Relaxed surfaces of Er2RhAs2 (P63/mmc)

Miller indices refer to the conventional cell with roughly a = 4.1 Å, c = 13.4 Å. A slab's termination, or an adsorbate's site, needn't be the most stable one. Unless it was free, the lattice is the bulk crystal's, which may come from another functional.

A (11-28) slab (36 As, 36 Er and 18 Rh atoms), relaxed in r2SCAN+rVV10 with the first 30 atoms held:
90
Lattice="7.429 0 0 0 21.3473 0 0 0 25.6462" pbc="T T F"
Rh 3.715 0.498 11.547
As 6.191 0.498 11.547
As 3.715 5.835 11.547
Er 2.476 8.445 11.468
As 1.238 11.172 11.547
Rh 3.715 11.172 11.547
As 3.715 16.509 11.547
Er 4.953 19.119 11.468
Er 4.953 3.225 11.626
Er 2.476 13.899 11.626
Er 6.191 6.722 12.745
Er 1.238 17.396 12.745
As 0 4.112 12.823
Rh 0 9.448 12.823
As 4.953 9.448 12.823
As 0 14.785 12.823
Rh 0 20.122 12.823
As 2.476 20.122 12.823
Er 1.238 1.501 12.902
Er 6.191 12.175 12.902
Er 2.476 4.998 14.021
Er 4.953 15.672 14.021
As 3.715 2.388 14.099
As 1.238 7.725 14.099
Rh 3.715 7.725 14.099
As 3.715 13.062 14.099
Rh 3.715 18.399 14.099
As 6.191 18.399 14.099
Er 2.476 10.452 14.178
Er 4.953 21.125 14.178
As 2.2 5.192 7.436
As 5.229 15.866 7.436
As 0.113 10.469 7.52
As 7.316 21.143 7.52
Er 0.895 2.388 7.788
Er 1.283 7.979 7.789
Er 6.534 13.062 7.788
Er 6.146 18.653 7.789
Rh 7.341 5.44 8.299
Rh 0.088 16.114 8.299
As 5.915 3.533 8.749
Rh 3.519 3.599 8.704
As 1.515 14.206 8.749
Rh 3.91 14.272 8.704
As 3.675 8.875 8.789
As 3.754 19.548 8.789
Er 5.018 0.747 8.936
Er 4.655 6.28 8.93
Er 2.411 11.421 8.936
Er 2.774 16.954 8.93
Er 6.142 9.927 9.99
Er 1.287 20.601 9.99
As 2.431 1.952 10.12
As 7.309 7.257 10.108
As 4.998 12.626 10.12
As 0.12 17.93 10.108
Er 1.389 4.8 10.369
Er 6.04 15.474 10.369
Rh 7.392 2.397 10.456
Rh 0.037 13.071 10.456
Rh 0.037 5.826 15.191
Rh 7.392 16.5 15.191
Er 6.04 3.423 15.278
Er 1.389 14.097 15.278
As 0.12 0.967 15.538
As 4.998 6.271 15.526
As 7.309 11.64 15.538
As 2.431 16.945 15.526
Er 6.142 8.97 15.656
Er 1.287 19.644 15.656
Er 2.774 1.943 16.716
Er 2.411 7.476 16.711
Er 4.655 12.617 16.716
Er 5.018 18.15 16.711
Rh 3.91 4.625 16.942
As 1.515 4.691 16.897
As 3.675 10.022 16.857
Rh 3.519 15.298 16.942
As 5.915 15.364 16.897
As 3.754 20.696 16.857
Rh 0.088 2.783 17.347
Rh 7.341 13.457 17.347
Er 6.146 0.244 17.857
Er 6.534 5.835 17.859
Er 1.283 10.918 17.857
Er 0.895 16.509 17.859
As 0.113 8.428 18.126
As 7.316 19.102 18.126
As 5.229 3.031 18.21
As 2.2 13.705 18.21

A (0001) slab (8 As, 8 Er and 4 Rh atoms), relaxed in r2SCAN+rVV10 with the first 6 atoms held:
20
Lattice="4.2891 0 0 0 7.429 0 0 0 27.9828" pbc="T T F"
Er 2.145 1.238 12.501
Er 0 4.953 12.501
As 0 0 13.991
As 2.145 3.715 13.991
Er 0 2.476 15.481
Er 2.145 6.191 15.481
As 0 7.405 7.836
Er 2.145 1.287 8.959
Er 0 4.961 9.075
Rh 2.145 3.747 10.504
Rh 0 7.419 10.483
As 0 2.469 10.793
As 2.145 6.209 10.853
As 0 4.935 17.129
As 2.145 1.245 17.19
Rh 2.145 3.724 17.5
Rh 0 7.396 17.479
Er 2.145 6.183 18.908
Er 0 2.427 19.024
As 2.145 3.738 20.147
